Relaxed structures from a DFT study of interstitial O in a stack of amorphous Al2O3 between Mo(110) electrodes

They can include metastable forms and reference structures, such as a clean host or a free molecule. Learned potentials proposed many of the starting structures, and made any amorphous part.

A periodic cell (Al66Mo80O99), relaxed in HSE06:
245
Lattice="10.3305 0 0 -0.961 10.8722 0 0.2817 -0.5914 27.2371" pbc="T T T"
Mo 5.818 7.652 0.011
Mo 3.21 8.229 0.041
Mo 1.261 0.763 0.061
Mo 8.942 1.44 0.102
Mo 3.64 2.839 0.101
Mo 8.739 4.224 0.062
Mo 6.098 4.996 0.126
Mo 0.818 6.167 0.112
Mo 8.552 6.894 0.115
Mo 8.311 9.589 0.056
Mo 5.454 10.562 0.077
Mo 7.769 0.542 2.2
Mo 5.098 1.22 2.202
Mo 2.484 1.861 2.165
Mo -0.142 2.55 2.215
Mo 7.514 3.21 2.22
Mo 4.882 3.931 2.18
Mo 2.26 4.572 2.208
Mo -0.349 5.211 2.21
Mo 7.298 5.97 2.229
Mo 4.635 6.637 2.22
Mo 2.003 7.258 2.196
Mo -0.636 7.955 2.227
Mo 7.033 8.682 2.152
Mo 4.376 9.374 2.164
Mo 1.759 10.002 2.162
Mo -0.862 10.689 2.222
Mo 3.92 0.186 4.391
Mo 1.295 0.82 4.425
Mo 8.96 1.522 4.432
Mo 6.322 2.217 4.405
Mo 3.668 2.888 4.418
Mo 1.04 3.544 4.385
Mo 8.724 4.243 4.441
Mo 6.086 4.923 4.433
Mo 3.446 5.582 4.414
Mo 0.799 6.274 4.423
Mo 8.479 6.97 4.392
Mo 5.827 7.653 4.422
Mo 3.195 8.333 4.413
Mo 0.58 8.984 4.42
Mo 8.233 9.679 4.431
Mo 5.601 10.357 4.394
Mo 5.122 1.164 6.596
Mo 2.503 1.879 6.633
Mo -0.153 2.56 6.644
Mo 2.26 4.62 6.625
Mo -0.4 5.253 6.598
Mo 4.656 6.675 6.6
Mo 1.994 7.289 6.64
Mo 7.038 8.687 6.625
Mo 4.378 9.365 6.622
Mo 1.775 9.968 6.641
Mo -0.868 10.709 6.612
Mo 7.766 0.535 6.653
Mo 7.545 3.263 6.653
Mo 4.907 3.9 6.669
Mo 7.278 5.944 6.662
Mo -0.646 7.962 6.674
Mo 1.315 0.676 8.706
Mo 3.401 5.506 8.7
Mo 5.795 7.636 8.688
Mo 3.855 0.178 8.803
Mo 9.12 1.582 8.765
Mo 3.708 2.817 8.757
Mo 0.932 3.679 8.835
Mo 8.758 4.252 8.845
Mo 8.524 7.012 8.761
Mo 3.217 8.22 8.834
Mo 0.617 8.95 8.768
Mo 5.615 10.408 8.803
Mo 6.249 2.216 8.925
Mo 5.997 4.983 8.862
Mo 0.707 6.299 8.857
Mo 8.219 9.634 8.894
O 10.113 0.325 10.104
O 7.173 3.777 10.078
O 2.698 4.145 10.138
O 9.788 3.107 10.257
O 1.361 7.689 10.346
O 4.408 7.972 10.702
Al 7.526 0.677 10.825
O 4.014 -0.076 10.992
Al 4.927 1.57 11.106
O 5.479 5.211 11.157
Al 4.451 9.693 11.228
Al 8.222 8.355 11.398
Al 5.333 6.836 11.627
O 3.328 2.097 11.741
Al 6.878 4.34 11.744
Al 0.146 0.173 11.841
Al 2.566 3.636 11.817
O 0.581 9.851 11.854
Al 2.589 0.46 11.993
O 8.319 1.764 11.984
Al 0.841 8.107 12.02
Al 9.618 3.214 12.169
O 8.553 4.758 12.163
O 6.929 7.419 12.159
O 0.945 3.956 12.413
O 9.535 7.475 12.398
O 8.192 9.973 12.383
O 5.779 1.16 12.707
O 3.987 9.58 12.977
O 6.303 3.526 13.232
Al 9.031 5.997 13.349
O 4.826 6.982 13.318
O 3.277 4.171 13.363
O 1.89 7.684 13.414
Al 7.408 2.062 13.518
O 2.921 0.476 13.763
Al 4.726 0.355 13.915
Al 6.501 7.386 13.928
Al 3.583 8.129 13.852
O 8.979 2.944 13.978
Al 1.571 4.502 14.117
Al 7.79 10.251 14.095
Al 4.786 3.691 14.207
O 0.172 5.727 14.281
Al 1.425 1.165 14.548
O 7.634 6.143 14.488
O 6.765 8.941 14.527
O 7.627 0.675 14.627
O 10.33 -0.021 14.813
O 1.012 2.944 14.836
O 4.561 2.173 15.124
Al 1.235 7.063 15.122
O 5.254 5.052 15.258
O 2.421 5.7 15.268
O 4.253 10.479 15.401
Al 9.642 3.243 15.637
O 4.05 7.853 15.563
Al 4.003 6.113 15.911
O 1.754 8.757 15.873
Al 6.887 -0.172 16.094
Al 6.891 5.327 16.112
O 8.011 3.842 16.243
O 2.013 1.233 16.258
Al 10.004 -0.063 16.57
Al 3.744 1.495 16.577
Al 3.476 9.331 16.623
O 0.334 6.928 16.708
O 7.526 9.94 16.696
O 9.816 1.721 16.913
O 0.482 4.065 17.029
O 6.693 6.866 16.964
O 6.719 1.212 17.251
Al 1.419 2.573 17.387
Al 0.819 8.493 17.405
Al 7.056 2.92 17.523
O 5.229 9.507 17.493
O -0.18 9.948 17.546
O 4.16 0.135 17.613
O 6.045 4.321 17.624
O 3.999 5.981 17.625
Al 6.756 8.495 17.557
O 3.187 2.727 17.818
Al 0.366 5.619 17.89
O 2.621 8.558 18.212
Al 5.728 0.253 18.642
Al 9.466 1.802 18.698
Al 5.284 5.379 18.825
Al 3.252 6.984 18.815
O 8.23 3.004 18.891
O 9.339 5.673 18.918
O 0.779 2.318 19.142
O 1.672 6.169 19.074
O 9.396 0.15 19.163
O 0.227 8.286 19.157
O 5.507 2.015 19.336
O 7.282 8.477 19.267
Al 3.974 2.83 19.392
Al -0.52 9.867 19.404
Al 8.306 4.602 19.695
O 4.867 7.037 19.676
Al 2.257 9.696 19.657
O 3.924 4.53 19.849
O 1.876 -0.048 19.905
O 6.634 5.083 20.046
O 3.847 10.2 19.967
O 6.988 0.241 20.072
Al 7.412 10.013 20.345
Al 0.886 7.164 20.419
Al 1.526 1.546 20.574
Al 6.369 7.54 20.575
O 3.186 2.052 20.798
Al 6.486 1.812 20.919
O 1.976 8.533 20.928
O 9.069 9.773 21.136
O 9.12 4.559 21.333
Al 3.265 5.059 21.439
O 6.289 9.081 21.443
Al 4.789 10.043 21.443
O 8.073 2.089 21.51
O 5.578 3.244 21.636
O 2.054 6.271 21.647
O -0.363 7.394 21.691
O 7.239 6.532 21.846
Al 6.166 4.915 21.914
O 0.538 2.01 22.004
Al 8.919 6.118 22.146
O 5.431 0.808 22.201
Al 9.331 2.983 22.153
O 4.655 5.84 22.152
Al 4.159 2.422 22.316
Al 2.6 7.828 22.465
O 2.925 3.778 22.612
O 3.962 8.938 22.554
Al -0.437 9.043 22.597
O 1.384 -0.28 23.455
O 1.209 8.302 23.646
Al 0.678 1.319 23.714
O 8.413 8.891 23.683
O 9.256 3.506 23.831
O 6.154 4.667 23.772
O 8.863 6.137 23.9
Al 4.812 5.96 23.962
O 5.781 10.211 24.017
Al 5.506 0.688 24.111
O 9.29 0.966 24.101
O 4.382 2.15 24.061
O 3.357 7.145 24.118
O 5.902 7.378 24.057
Al 4.653 8.748 24.245
Al 2.36 3.97 24.315
Al 7.635 7.36 24.258
Al 7.505 10.295 24.297
O 1.153 5.33 24.463
O 1.476 2.507 24.744
O 3.33 10.237 24.749
O 6.721 1.941 24.774
Al 1.51 9.845 24.771
Al 5.474 3.401 24.894
O 3.904 4.67 24.945
Al 9.732 4.901 24.928
Al 8.461 2.377 25.016
Al 1.723 7.011 24.968
O 7.776 7.487 26.033
O 4.975 8.449 26.066
O 7.519 10.182 26.056
Mo 4.157 -0.321 27.116
Mo 1.268 2.855 27.098
Mo 3.762 5.024 27.142
Mo 6.564 1.721 27.203
Mo 0.879 8.437 27.228
